Relaxed point defects in YSi (Cmcm)

Each is one defect in a periodic cell, named by the atoms that it adds and removes. Nearby atoms may have rearranged, and its site needn't be the most stable one. Unless it was free, the lattice is the bulk crystal's, which may come from another functional.

One Y vacancy (Si24Y23), relaxed in r2SCAN:
47
Lattice="-6.4613 -6.4099 6.3199 -6.4613 6.4099 6.3199 -6.4613 6.4099 -6.3199" pbc="T T T"
Si -6.461 5.158 -2.814
Y -8.608 3.527 -1.584
Y -4.315 3.527 -1.584
Y -8.606 7.045 -1.581
Y -10.776 9.937 -1.575
Si -6.461 5.173 -0.366
Si -10.782 5.207 -0.344
Si -12.923 1.244 0.361
Si -8.61 1.227 0.352
Si -4.313 1.227 0.352
Si -10.734 7.64 0.363
Y -10.776 -0.636 1.58
Y -6.461 -0.626 1.58
Y -2.147 -0.636 1.58
Y -10.786 2.9 1.58
Y -6.461 2.864 1.58
Y -8.571 5.76 1.58
Y -12.923 9.214 1.58
Si -12.923 1.244 2.799
Si -8.61 1.227 2.808
Si -4.313 1.227 2.808
Si -15.111 7.64 2.797
Si -10.734 7.64 2.797
Si -8.621 -1.22 3.534
Si -4.301 -1.22 3.534
Si -15.063 5.207 3.504
Si -10.782 5.207 3.504
Si -6.461 5.173 3.526
Y -12.923 6.989 4.631
Y -6.461 -2.87 4.722
Y -10.778 0.635 4.739
Y -8.608 3.527 4.744
Y -17.24 7.045 4.741
Y -8.606 7.045 4.741
Y -6.461 0.579 4.849
Y -12.923 3.54 4.758
Si -15.082 5.19 5.946
Si -10.763 5.19 5.946
Si -8.602 -1.202 5.976
Si -6.461 5.158 5.974
Si -12.923 1.234 6.67
Si -8.65 1.23 6.683
Y -8.598 -3.51 7.9
Y -10.813 -0.65 7.9
Y -15.065 2.873 7.9
Y -10.781 2.873 7.9
Si -12.923 1.234 9.13

One Si vacancy (Si23Y24), relaxed in r2SCAN:
47
Lattice="-6.4613 -6.4099 6.3199 -6.4613 6.4099 6.3199 -6.4613 6.4099 -6.3199" pbc="T T T"
Si -6.461 5.202 -2.785
Y -8.63 3.554 -1.579
Y -4.293 3.554 -1.579
Y -8.596 7.057 -1.576
Y -10.762 9.946 -1.577
Si -10.782 5.177 -0.357
Si -6.461 5.162 -0.337
Si -8.67 1.24 0.353
Si -4.253 1.24 0.353
Si -10.768 7.634 0.352
Y -10.807 -0.629 1.573
Y -6.461 -0.629 1.581
Y -2.116 -0.629 1.573
Y -10.811 2.88 1.624
Y -6.461 2.85 1.556
Y -12.923 5.782 1.573
Y -8.632 5.756 1.572
Y -12.923 9.274 1.58
Si -12.923 1.232 2.81
Si -8.631 1.248 2.806
Si -4.292 1.248 2.806
Si -15.079 7.634 2.813
Si -10.766 7.634 2.813
Si -8.626 -1.211 3.492
Si -4.296 -1.211 3.492
Si -6.461 5.139 3.49
Si -15.077 5.19 3.516
Si -10.768 5.19 3.516
Y -6.461 -2.797 4.649
Y -10.788 0.647 4.744
Y -6.461 0.654 4.722
Y -8.622 3.536 4.743
Y -17.229 7.025 4.721
Y -8.617 7.025 4.721
Y -12.923 3.553 4.763
Y -12.923 7.056 4.757
Si -6.461 5.131 5.914
Si -8.602 -1.233 5.963
Si -15.083 5.191 5.974
Si -10.763 5.191 5.974
Si -12.923 1.214 6.712
Si -8.616 1.224 6.672
Y -8.573 -3.53 7.944
Y -10.751 -0.654 7.892
Y -15.087 2.873 7.907
Y -10.758 2.873 7.907
Si -12.923 1.22 9.133
